Relaxed structures from a DFT study of interstitial O in amorphous In-Ga-Zn oxide (In:Ga:Zn = 2:1:1)

They can include metastable forms and reference structures, such as a clean host or a free molecule. Learned potentials proposed many of the starting structures, and made any amorphous part.

A periodic cell (Ga18In36O100Zn18), relaxed in r2SCAN:
172
Lattice="13.0742 0 0 0 13.0742 0 0 0 13.0742" pbc="T T T"
O 0.893 3.088 0.149
Zn 1.46 5.004 0.082
Zn 12.938 10.43 0.124
O 8.411 6.088 0.197
In 3.385 9.332 0.181
In 6.168 1.794 0.537
O 3.005 0.441 0.565
Zn 7.654 4.354 0.573
O 9.319 9.873 0.561
O 11.023 1.807 0.674
O 8.166 2.426 0.693
O 0.15 6.432 0.69
Zn 2.702 2.448 0.774
O 5.814 7.418 0.769
O 2.917 7.432 0.896
Ga 10.663 8.725 0.898
Zn 1.698 12.165 1.023
O 12.827 12.345 1
O 2.89 4.463 1.293
In 4.394 5.947 1.293
O 12.238 9.376 1.612
O 6.846 11.052 1.553
O 10.188 12.487 1.643
In 12.541 2.913 1.719
O 6.073 4.503 1.699
O 11.209 4.544 1.862
Ga 11.836 6.237 1.942
O 4.071 10.262 1.913
Zn 8.484 6.9 1.975
Zn 1.377 7.395 2.002
In 5.879 9.15 2.018
Zn 8.734 11.154 1.986
In 9.362 1.3 2.079
O 10.398 7.372 2.133
O 5.437 1.332 2.351
In 3.678 0.291 2.78
O 2.382 1.969 2.752
O 7.589 8.369 2.824
O 2.181 11.956 2.897
In 11.868 12.441 2.901
O 1.586 8.889 3.157
O 12.611 1.355 3.269
O 0.63 3.925 3.304
In 2.782 4 3.347
O 8.362 5.406 3.303
O 8.083 0.234 3.375
Zn 10 4.389 3.412
O 12.909 6.725 3.415
Ga 6.2 4.789 3.514
O 4.248 5.467 3.505
Ga 3.219 9.66 3.464
O 9.872 2.505 3.638
In 12.649 8.999 3.711
O 4.654 8.502 3.763
O 9.297 10.585 3.755
O 12.888 11.133 4.076
In 6.503 1.303 4.189
Ga 1.14 1.924 4.346
Ga 8.151 9.274 4.283
Ga 12.957 5.112 4.542
O 6.367 3.323 4.639
O 4.704 0.194 4.668
Ga 1.545 11.748 4.723
O 6.364 6.151 4.804
O 11.192 4.801 4.952
Ga 8.175 6.241 4.977
O 3.118 10.694 5.016
O 10.834 12.795 4.983
In 11.173 1.802 5.062
In 8.762 12.131 5.09
O 1.816 0.427 5.24
O 2.735 2.918 5.16
In 4.453 6.968 5.165
O 8.811 7.908 5.317
O 6.977 10.31 5.358
O 11.722 9.102 5.549
Zn 5.591 11.807 5.536
O 12.991 2.564 5.666
O 1.231 5.351 5.737
O 2.651 7.91 5.925
O 7.125 0.116 5.957
Zn 3.565 1.222 5.971
In 11.769 11.174 6.143
O 8.355 4.992 6.287
Zn 2.816 4.342 6.452
O 0.748 11.238 6.456
O 4.474 5.319 6.645
O 9.621 10.777 6.646
In 6.345 4.029 6.667
O 10.175 2.312 6.829
Zn 1.326 6.963 6.765
In 10.111 8.602 6.837
In 3.364 9.624 6.809
In 10.281 4.476 6.857
O 4.96 2.299 7.072
O 5.07 8.139 7.106
O 5.05 11.068 7.248
In 6.593 9.537 7.303
O 10.358 6.561 7.528
Zn 6.476 0.994 7.579
In 0.222 2.86 7.686
O 3.214 0.293 7.898
O 7.562 2.601 8.01
In 1.363 12.368 8.03
O 11.909 4.319 8.118
O 8.256 8.398 8.083
O 2.16 3.591 8.159
O 0.213 0.982 8.366
Ga 9.269 1.848 8.356
O 6.741 5.366 8.406
Zn 8.527 6.254 8.389
In 4.989 6.46 8.436
O 0.48 6.67 8.383
Zn 9.51 11.643 8.392
O 11.429 11.864 8.433
O 11.449 8.739 8.506
O 2.785 10.593 8.517
O 8.527 0.153 8.746
Ga 11.771 6.922 8.689
Ga 4.274 11.988 8.757
In 3.744 2.22 8.86
O 5.575 0.259 9.197
O 9.349 4.465 9.186
O 3.164 6.172 9.327
O 6.508 10.025 9.403
In 1.339 5.121 9.505
O 10.586 2.045 9.718
Ga 8.157 9.266 9.745
In 11.973 0.315 9.81
O 5.101 3.502 9.845
In 7.337 3.787 9.798
O 0.556 11.643 9.835
Ga 11.223 3.989 9.895
In 11.976 10.209 9.851
O 9.578 10.383 9.961
O 0.079 3.592 10.19
O 11.665 6.106 10.365
O 5.393 7.338 10.412
In 7.214 0.099 10.468
O 8.523 6.739 10.457
O 2.684 1.776 10.639
In 2.022 10.365 10.595
O 3.757 11.74 10.587
Zn 5.199 9.331 10.661
O 0.38 8.976 10.78
O 7.779 2.031 10.986
Ga 3.403 6.839 11.036
O 8.144 8.034 11.153
O 3.271 8.701 11.185
Zn 0.907 2.297 11.364
O 1.61 6.031 11.462
O 12.789 0.82 11.61
Ga 4.923 3.989 11.584
O 7.643 11.502 11.621
In 3.795 0.419 11.723
O 10.5 4.036 11.689
In 12.963 7.263 11.745
O 10.135 0.099 11.82
O 6.748 4.559 11.774
In 9.986 6.037 11.834
O 11.674 10.93 11.849
In 9.659 2.163 11.923
In 6.595 6.712 12.041
In 9.629 11.104 11.999
O 4.273 5.607 12.166
O 5.81 0.08 12.411
O 11.032 7.724 12.455
O 5.3 9.951 12.491
O 4.5 2.584 12.681
O 1.783 10.631 12.813
Ga 11.678 0.181 12.934
Ga 6.326 11.39 12.919

A periodic cell (Ga18In36O100Zn18), relaxed in HSE06:
172
Lattice="13.0742 0 0 0 13.0742 0 0 0 13.0742" pbc="T T T"
Zn 1.457 5.01 0.082
Zn 12.934 10.444 0.107
O 0.893 3.094 0.165
O 8.401 6.08 0.194
In 3.4 9.331 0.162
O 9.358 9.897 0.536
O 3.001 0.445 0.564
In 6.148 1.741 0.558
Zn 7.624 4.343 0.574
O 11.022 1.827 0.675
O 8.131 2.404 0.695
O 0.154 6.451 0.682
Zn 2.711 2.46 0.781
O 5.797 7.432 0.756
O 2.93 7.446 0.889
Ga 10.677 8.726 0.874
Zn 1.711 12.154 1.02
O 12.824 12.347 0.989
O 2.877 4.496 1.315
In 4.388 5.957 1.295
O 6.852 11.03 1.527
O 12.254 9.358 1.596
In 12.541 2.924 1.728
O 6.072 4.556 1.727
O 10.186 12.514 1.686
O 11.237 4.559 1.867
Ga 11.844 6.256 1.932
O 4.075 10.219 1.907
Zn 8.491 6.892 1.988
Zn 1.375 7.428 1.97
In 5.878 9.141 2.029
Zn 8.746 11.138 1.971
In 9.355 1.315 2.079
O 10.4 7.379 2.104
O 5.424 1.318 2.371
O 2.397 1.995 2.749
In 3.655 0.314 2.819
O 7.588 8.378 2.825
O 2.208 11.941 2.888
In 11.882 12.474 2.893
O 1.584 8.878 3.173
O 12.63 1.365 3.253
O 0.627 3.918 3.328
O 8.394 5.417 3.327
O 8.082 0.29 3.398
In 2.768 4.017 3.353
Zn 10.028 4.4 3.421
O 12.892 6.735 3.416
Ga 6.165 4.797 3.541
O 4.235 5.47 3.525
Ga 3.217 9.653 3.465
O 9.928 2.51 3.611
In 12.653 9.014 3.695
O 4.654 8.506 3.785
O 9.248 10.604 3.764
O 12.886 11.146 4.049
In 6.487 1.311 4.203
Ga 1.14 1.941 4.341
Ga 8.134 9.274 4.297
Ga 12.958 5.136 4.536
O 4.715 0.191 4.683
O 6.367 3.329 4.659
Ga 1.539 11.754 4.712
O 6.366 6.17 4.796
O 11.21 4.79 4.973
Ga 8.175 6.245 4.985
O 3.078 10.671 5.022
O 10.835 12.811 4.975
In 11.169 1.809 5.069
In 8.773 12.158 5.077
O 1.855 0.435 5.174
O 2.729 2.931 5.154
In 4.458 6.972 5.178
O 8.827 7.911 5.308
O 6.964 10.279 5.387
O 11.718 9.121 5.522
Zn 5.616 11.807 5.559
O 12.991 2.504 5.687
O 1.231 5.359 5.729
O 7.133 0.108 5.955
Zn 3.562 1.228 5.974
O 2.673 7.903 5.96
In 11.755 11.183 6.11
O 8.352 5.026 6.322
O 0.705 11.319 6.442
Zn 2.817 4.342 6.457
O 4.484 5.318 6.647
O 9.649 10.799 6.636
In 6.34 4.023 6.687
O 10.152 2.324 6.816
Zn 1.319 6.96 6.763
In 10.123 8.602 6.824
In 3.374 9.622 6.809
In 10.287 4.478 6.863
O 4.945 2.302 7.091
O 5.069 8.126 7.132
In 6.581 9.517 7.313
O 5.039 11.053 7.256
O 10.374 6.562 7.524
Zn 6.476 0.995 7.581
In 0.226 2.843 7.687
O 3.198 0.296 7.91
O 7.546 2.603 8.008
O 11.914 4.286 8.116
O 8.265 8.393 8.055
In 1.355 12.361 8.05
O 2.149 3.588 8.163
O 0.24 0.989 8.406
Ga 9.268 1.878 8.363
O 6.719 5.348 8.422
Zn 8.523 6.224 8.358
In 4.979 6.448 8.443
O 0.471 6.661 8.383
Zn 9.52 11.655 8.393
O 11.449 8.745 8.495
O 2.768 10.587 8.499
O 11.432 11.875 8.477
O 8.538 0.173 8.746
Ga 11.768 6.931 8.696
Ga 4.257 11.99 8.752
In 3.732 2.223 8.871
O 9.351 4.41 9.144
O 5.587 0.227 9.185
O 3.168 6.14 9.339
O 6.519 9.986 9.4
In 1.328 5.123 9.503
O 10.598 2.034 9.719
Ga 8.169 9.235 9.72
In 11.978 0.321 9.816
In 7.33 3.781 9.799
In 11.989 10.207 9.838
O 0.568 11.62 9.837
O 5.107 3.462 9.873
Ga 11.223 3.978 9.887
O 9.557 10.374 9.953
O 0.078 3.612 10.207
In 7.216 0.113 10.449
O 11.655 6.105 10.361
O 8.563 6.721 10.438
O 5.385 7.307 10.425
In 2.022 10.344 10.586
O 3.721 11.75 10.569
O 2.708 1.789 10.662
Zn 5.203 9.297 10.652
O 0.38 8.959 10.764
O 7.801 2.03 10.966
Ga 3.399 6.822 11.041
O 8.131 7.966 11.092
O 3.269 8.687 11.174
Zn 0.908 2.305 11.368
O 1.599 6.032 11.455
O 12.798 0.819 11.606
Ga 4.927 3.979 11.599
O 7.659 11.557 11.629
In 3.772 0.397 11.73
O 10.47 4.032 11.668
In 12.957 7.256 11.727
O 10.154 0.103 11.85
O 6.745 4.566 11.767
In 9.982 6.024 11.844
O 11.663 10.888 11.821
In 9.66 2.155 11.914
In 9.636 11.116 11.969
In 6.587 6.704 12.054
O 4.26 5.59 12.174
O 5.784 0.073 12.406
O 11.036 7.694 12.454
O 5.288 9.97 12.459
O 4.518 2.6 12.725
O 1.791 10.617 12.806
Ga 11.693 0.219 12.944
Ga 6.329 11.386 12.902

A periodic cell (Ga18In36O100Zn18, charge -1, net moment 1 μB), relaxed in r2SCAN:
172
Lattice="13.0742 0 0 0 13.0742 0 0 0 13.0742" pbc="T T T"
O 0.938 3.121 0.145
Zn 1.511 5.082 0.092
Zn 12.972 10.421 0.137
O 8.311 0.993 0.2
O 8.359 6.184 0.181
In 3.398 9.265 0.171
In 6.291 1.68 0.53
Zn 7.487 4.515 0.523
O 0.084 6.329 0.532
O 9.3 9.866 0.539
O 2.998 0.454 0.583
O 11.058 1.81 0.639
O 5.627 7.609 0.652
Zn 2.754 2.465 0.77
Ga 10.668 8.713 0.811
O 2.743 7.451 0.949
Zn 1.769 12.114 1.03
O 12.9 12.355 0.99
O 2.954 4.431 1.267
In 4.302 6.074 1.274
O 7.886 2.883 1.382
O 6.872 11.061 1.513
O 12.19 9.428 1.602
O 10.265 12.462 1.637
In 12.566 2.922 1.683
O 5.924 4.791 1.781
O 4.082 10.32 1.831
O 11.289 4.559 1.9
Ga 11.927 6.261 1.859
Zn 8.584 6.952 1.94
In 9.344 1.273 2.041
In 5.881 9.219 2.029
Zn 8.77 11.183 1.959
O 10.476 7.386 2.122
O 5.452 1.282 2.336
Zn 1.857 7.201 2.664
In 3.674 0.337 2.802
O 2.394 2.002 2.752
O 7.55 8.312 2.834
O 2.263 11.892 2.932
In 11.906 12.438 2.882
O 12.619 1.361 3.271
O 0.634 3.876 3.35
In 2.781 4.059 3.321
Zn 10.03 4.339 3.333
O 8.407 5.419 3.326
O 1.646 8.989 3.3
O 8.125 0.174 3.404
Ga 6.606 4.684 3.431
O 3.399 6.052 3.434
O 13.032 6.723 3.362
Ga 3.225 9.918 3.443
O 9.891 2.468 3.626
In 12.67 9.04 3.643
O 9.279 10.575 3.741
O 4.678 8.722 3.813
O 12.922 11.166 4.083
In 6.54 1.261 4.151
Ga 1.12 2.012 4.341
Ga 8.099 9.306 4.253
Ga 12.96 5.141 4.505
O 6.447 3.292 4.611
O 4.709 0.244 4.697
O 6.255 6.079 4.653
Ga 1.536 11.806 4.782
O 11.184 4.871 4.867
Ga 8.066 6.313 4.98
O 10.828 12.764 5.019
In 11.18 1.754 5.051
O 2.763 2.995 5.135
In 4.388 7.065 5.078
O 3.162 10.831 5.097
In 8.751 12.107 5.115
O 1.822 0.504 5.2
O 8.731 7.945 5.315
O 6.979 10.366 5.371
O 11.707 9.125 5.493
Zn 5.565 11.853 5.592
O 12.958 2.578 5.718
O 1.116 5.372 5.809
O 7.131 0.152 5.987
Zn 3.554 1.283 5.964
O 2.634 7.973 5.986
In 11.748 11.175 6.175
O 8.309 5.06 6.287
Zn 2.736 4.415 6.437
O 4.407 5.387 6.545
O 0.717 11.322 6.482
In 6.259 4.069 6.619
In 10.29 4.488 6.692
O 9.578 10.752 6.678
O 10.106 2.337 6.77
Zn 1.304 7.019 6.776
In 10.115 8.59 6.79
In 3.403 9.676 6.82
O 5.114 8.205 7.029
O 4.975 2.353 7.076
In 6.656 9.58 7.332
O 5.094 11.111 7.324
O 10.351 6.519 7.423
Zn 6.514 1.069 7.593
In 0.142 2.879 7.758
O 3.181 0.356 7.891
O 7.617 2.711 8.05
O 2.131 3.591 8.135
O 8.276 8.314 8.051
In 1.334 12.405 8.089
O 11.703 4.266 8.183
Zn 8.427 6.289 8.249
Ga 9.267 1.833 8.335
O 6.627 5.392 8.301
In 4.934 6.541 8.345
O 0.422 6.595 8.34
O 0.119 0.982 8.403
O 11.429 8.68 8.464
O 2.762 10.641 8.505
Zn 9.458 11.592 8.458
O 11.384 11.823 8.454
Ga 11.726 6.853 8.632
O 8.517 0.163 8.767
Ga 4.249 12.062 8.761
In 3.756 2.264 8.868
O 5.556 0.349 9.194
O 3.119 6.273 9.225
O 6.611 9.935 9.43
In 1.378 5.14 9.481
O 10.536 2.139 9.704
O 9.013 5.103 9.705
In 7.241 3.909 9.82
Ga 8.214 9.055 9.81
In 11.952 10.136 9.843
In 11.92 0.267 9.882
O 5.045 3.59 9.881
O 0.508 11.621 9.853
Ga 11.318 4.029 10.041
O 9.57 10.285 9.974
O 0.115 3.588 10.143
O 11.614 6.075 10.32
O 5.326 7.356 10.354
In 7.179 0.209 10.51
Zn 5.185 9.359 10.611
In 1.995 10.357 10.594
O 3.686 11.803 10.554
O 2.721 1.851 10.657
O 0.392 8.901 10.69
O 7.751 2.166 10.945
Ga 3.379 6.864 10.969
O 8.237 7.677 10.975
O 3.261 8.72 11.166
Zn 0.951 2.337 11.383
O 1.602 6.044 11.393
In 9.713 6.135 11.527
O 10.383 0.057 11.61
O 12.917 0.817 11.607
Ga 4.875 4.032 11.648
O 7.701 11.608 11.617
In 3.767 0.443 11.736
O 10.464 4.05 11.72
In 12.895 7.233 11.726
O 6.655 4.715 11.795
In 9.664 2.117 11.871
O 11.676 10.762 11.861
In 6.589 6.898 12.012
In 9.657 11.115 11.982
O 4.153 5.64 12.163
O 5.746 0.05 12.334
O 10.94 7.691 12.372
O 5.277 10.024 12.403
O 4.6 2.581 12.727
O 1.802 10.608 12.805
Ga 11.78 0.23 12.931
Ga 6.351 11.404 12.873

A periodic cell (Ga18In36O100Zn18, charge -1, net moment 1 μB), relaxed in HSE06:
172
Lattice="13.0742 0 0 0 13.0742 0 0 0 13.0742" pbc="T T T"
Zn 1.503 5.079 0.08
Zn 12.961 10.436 0.117
O 8.299 1.06 0.207
O 0.935 3.118 0.156
O 8.36 6.167 0.179
In 3.39 9.271 0.162
Zn 7.46 4.513 0.541
O 0.084 6.34 0.515
O 9.335 9.888 0.516
O 2.996 0.455 0.579
In 6.258 1.659 0.567
O 11.058 1.822 0.641
O 5.646 7.593 0.644
Zn 2.762 2.472 0.777
Ga 10.675 8.707 0.781
O 2.769 7.463 0.956
Zn 1.771 12.115 1.025
O 12.889 12.357 0.979
O 2.94 4.453 1.28
In 4.302 6.073 1.264
O 7.841 2.868 1.41
O 6.876 11.033 1.489
O 12.2 9.406 1.579
In 12.563 2.927 1.684
O 10.254 12.489 1.675
O 5.915 4.817 1.817
Ga 11.931 6.272 1.84
O 4.082 10.277 1.835
O 11.311 4.568 1.91
Zn 8.579 6.951 1.942
Zn 8.781 11.164 1.946
In 9.335 1.287 2.049
In 5.878 9.201 2.021
O 10.473 7.384 2.089
O 5.435 1.248 2.362
O 2.408 2.022 2.748
Zn 1.87 7.206 2.664
In 3.649 0.35 2.846
O 7.546 8.324 2.84
O 2.279 11.884 2.922
In 11.915 12.476 2.872
O 12.632 1.374 3.259
In 2.766 4.074 3.32
Zn 10.044 4.352 3.34
O 8.409 5.423 3.349
O 13.027 6.726 3.347
O 1.643 8.984 3.315
O 8.121 0.224 3.428
O 0.631 3.872 3.361
O 3.398 6.05 3.446
Ga 6.607 4.697 3.457
Ga 3.23 9.9 3.45
O 9.933 2.476 3.607
In 12.675 9.057 3.616
O 9.234 10.592 3.75
O 4.685 8.717 3.828
O 12.915 11.182 4.055
In 6.525 1.27 4.165
Ga 1.121 2.023 4.335
Ga 8.084 9.307 4.271
Ga 12.959 5.158 4.489
O 6.456 3.298 4.631
O 4.72 0.24 4.72
O 6.266 6.085 4.682
Ga 1.531 11.809 4.768
O 11.197 4.862 4.881
Ga 8.076 6.317 4.998
O 10.828 12.785 5.013
O 1.857 0.506 5.14
In 11.175 1.767 5.057
O 2.76 3.005 5.124
In 4.386 7.061 5.081
O 3.126 10.81 5.098
In 8.762 12.13 5.104
O 8.755 7.948 5.306
O 6.983 10.343 5.415
O 11.711 9.135 5.46
Zn 5.602 11.86 5.624
O 12.962 2.531 5.731
O 1.11 5.38 5.794
O 7.143 0.149 5.99
Zn 3.553 1.288 5.969
O 2.653 7.971 6.011
In 11.741 11.179 6.129
O 8.327 5.085 6.319
Zn 2.728 4.412 6.435
O 4.401 5.39 6.543
O 0.678 11.393 6.466
In 6.245 4.07 6.63
In 10.309 4.501 6.703
O 9.624 10.769 6.661
O 10.103 2.357 6.768
Zn 1.292 7.021 6.756
In 10.131 8.595 6.78
In 3.408 9.678 6.819
O 4.966 2.36 7.095
O 5.105 8.198 7.055
In 6.638 9.558 7.35
O 5.081 11.098 7.333
O 10.378 6.529 7.422
Zn 6.52 1.078 7.601
In 0.147 2.862 7.757
O 3.166 0.359 7.902
O 7.619 2.72 8.047
O 8.283 8.312 8.037
O 2.12 3.589 8.137
In 1.325 12.396 8.104
O 11.716 4.241 8.186
Zn 8.416 6.279 8.228
Ga 9.267 1.842 8.336
O 6.598 5.377 8.298
In 4.922 6.534 8.346
O 0.424 6.597 8.335
O 0.147 0.989 8.441
O 11.439 8.697 8.451
O 2.746 10.638 8.489
Zn 9.473 11.598 8.453
O 11.389 11.841 8.499
Ga 11.735 6.875 8.636
O 8.522 0.171 8.758
Ga 4.236 12.065 8.758
In 3.746 2.265 8.878
O 5.566 0.324 9.187
O 3.129 6.242 9.238
O 6.61 9.902 9.43
In 1.372 5.148 9.472
O 10.55 2.131 9.696
O 8.972 5.127 9.714
In 7.233 3.907 9.819
Ga 8.218 9.036 9.8
In 11.963 10.145 9.834
In 11.917 0.28 9.887
O 5.055 3.551 9.901
O 0.524 11.603 9.856
Ga 11.35 4.023 10.045
O 9.552 10.28 9.962
O 0.134 3.602 10.157
O 11.61 6.074 10.307
O 5.322 7.331 10.368
In 7.179 0.219 10.498
O 3.665 11.804 10.541
Zn 5.19 9.329 10.62
In 1.996 10.339 10.586
O 2.748 1.846 10.676
O 0.384 8.896 10.688
O 7.789 2.158 10.898
Ga 3.378 6.849 10.974
O 8.234 7.682 10.988
O 3.253 8.707 11.165
Zn 0.963 2.33 11.386
O 1.592 6.046 11.379
In 9.703 6.127 11.517
O 10.382 0.064 11.632
O 12.91 0.821 11.6
O 7.705 11.642 11.618
In 3.759 0.415 11.745
Ga 4.877 4.019 11.656
O 10.457 4.045 11.693
In 12.889 7.227 11.712
O 6.648 4.706 11.799
O 11.66 10.745 11.837
In 9.67 2.119 11.853
In 9.654 11.118 11.948
In 6.6 6.881 12.01
O 4.133 5.616 12.164
O 5.74 0.054 12.338
O 10.938 7.666 12.358
O 5.258 10.036 12.395
O 4.609 2.594 12.762
O 1.801 10.604 12.797
Ga 11.781 0.254 12.932
Ga 6.35 11.401 12.859

A periodic cell (Ga18In36O100Zn18, charge -2), relaxed in r2SCAN:
172
Lattice="13.0742 0 0 0 13.0742 0 0 0 13.0742" pbc="T T T"
Zn 1.499 5.073 0.104
Zn 12.973 10.418 0.129
O 8.314 1.169 0.183
O 0.949 3.113 0.159
O 8.342 6.17 0.183
In 3.43 9.279 0.172
O 0.074 6.325 0.532
O 2.984 0.457 0.573
In 6.364 1.743 0.588
O 11.085 1.836 0.633
Zn 7.448 4.502 0.565
O 5.534 7.742 0.565
O 9.306 9.898 0.55
Zn 2.778 2.475 0.779
Ga 10.655 8.721 0.795
O 2.701 7.489 0.96
Zn 1.751 12.122 1.014
O 12.88 12.342 0.987
O 2.959 4.454 1.264
In 4.27 6.151 1.301
O 6.879 11.072 1.498
O 12.192 9.412 1.587
O 10.247 12.52 1.639
In 12.574 2.92 1.699
O 5.921 5.046 1.799
O 7.643 3.116 1.897
O 11.294 4.56 1.9
Ga 11.908 6.269 1.851
Zn 8.575 6.926 1.946
O 4.081 10.329 1.861
In 9.273 1.349 2.01
In 5.894 9.243 2.03
Zn 8.773 11.235 1.969
O 10.462 7.397 2.112
O 5.459 1.171 2.315
Zn 1.817 7.206 2.675
In 3.664 0.304 2.796
O 2.427 2.007 2.754
O 7.529 8.285 2.837
O 2.227 11.896 2.921
In 11.882 12.458 2.881
Ga 6.813 4.386 3.238
O 12.651 1.353 3.279
In 2.796 4.065 3.317
Zn 10.053 4.329 3.348
O 8.461 5.432 3.343
O 1.626 8.992 3.325
O 8.148 0.143 3.396
O 0.646 3.876 3.354
O 13.003 6.725 3.364
O 3.326 6.072 3.453
Ga 3.229 9.873 3.457
O 9.951 2.451 3.611
In 12.645 9.053 3.632
O 9.277 10.553 3.736
O 4.686 8.679 3.8
In 6.538 1.195 4.133
O 12.898 11.172 4.077
Ga 8.099 9.284 4.248
Ga 1.14 2.004 4.344
Ga 12.963 5.143 4.501
O 6.46 3.201 4.603
O 4.697 0.221 4.704
O 6.233 5.87 4.709
Ga 1.53 11.797 4.765
O 11.204 4.833 4.881
Ga 8.003 6.277 4.963
O 10.826 12.755 5.038
In 11.198 1.742 5.063
O 2.764 2.996 5.134
In 4.425 7.01 5.059
O 3.161 10.815 5.086
In 8.756 12.087 5.12
O 1.837 0.491 5.195
O 8.678 7.917 5.329
O 6.974 10.351 5.361
O 11.69 9.119 5.483
Zn 5.566 11.84 5.601
O 12.981 2.551 5.731
O 1.085 5.373 5.83
O 7.129 0.12 5.991
Zn 3.564 1.284 5.966
O 2.659 7.959 5.981
In 11.745 11.163 6.185
O 8.336 5.064 6.301
Zn 2.693 4.405 6.442
In 6.209 4.143 6.5
O 0.719 11.314 6.47
O 4.336 5.401 6.567
In 10.299 4.472 6.703
O 9.568 10.727 6.679
O 10.15 2.322 6.796
Zn 1.328 7.019 6.784
In 10.105 8.563 6.779
In 3.418 9.662 6.815
O 5.135 8.196 7.017
O 4.967 2.384 7.07
In 6.673 9.568 7.327
O 5.096 11.097 7.328
O 10.379 6.51 7.41
Zn 6.519 1.116 7.563
In 0.137 2.862 7.77
O 3.181 0.361 7.883
O 7.644 2.713 8.009
O 2.122 3.583 8.149
O 8.284 8.295 8.059
In 1.344 12.385 8.085
O 11.721 4.269 8.199
O 6.596 5.381 8.25
Zn 8.411 6.268 8.192
In 4.923 6.549 8.346
O 0.145 0.969 8.425
Ga 9.27 1.83 8.358
O 0.442 6.599 8.351
O 11.44 8.672 8.446
O 11.394 11.809 8.439
O 2.765 10.631 8.498
Zn 9.465 11.575 8.458
Ga 11.74 6.844 8.626
O 8.542 0.146 8.765
Ga 4.256 12.075 8.752
In 3.769 2.272 8.87
O 5.566 0.36 9.169
O 3.12 6.272 9.244
O 6.622 9.928 9.419
In 1.385 5.136 9.495
O 10.574 2.131 9.704
O 8.976 5.135 9.689
In 7.223 3.912 9.766
Ga 8.217 9.042 9.818
In 11.953 10.114 9.839
O 0.504 11.6 9.846
In 11.934 0.25 9.89
O 5.042 3.601 9.904
O 9.579 10.27 9.972
Ga 11.341 4.017 10.056
O 0.13 3.585 10.171
O 11.618 6.073 10.318
O 5.341 7.363 10.345
In 7.186 0.214 10.499
O 3.649 11.855 10.528
Zn 5.211 9.36 10.624
In 2.005 10.357 10.598
O 2.762 1.888 10.685
O 0.405 8.885 10.682
O 7.807 2.163 10.81
Ga 3.387 6.868 10.981
O 8.22 7.695 11.016
O 3.272 8.722 11.167
Zn 0.974 2.323 11.398
O 1.616 6.036 11.411
In 9.689 6.132 11.513
O 10.417 0.049 11.6
O 12.954 0.793 11.613
O 7.699 11.593 11.585
Ga 4.893 4.034 11.678
O 10.446 4.056 11.704
In 12.893 7.229 11.728
In 3.803 0.458 11.752
O 6.687 4.671 11.809
In 9.648 2.111 11.859
O 11.663 10.703 11.857
In 6.569 6.867 12.029
In 9.656 11.13 11.978
O 4.209 5.673 12.172
O 5.787 0.109 12.328
O 10.93 7.675 12.372
O 5.211 10.158 12.357
O 4.636 2.607 12.789
O 1.805 10.604 12.804
Ga 11.787 0.26 12.939
Ga 6.362 11.456 12.864
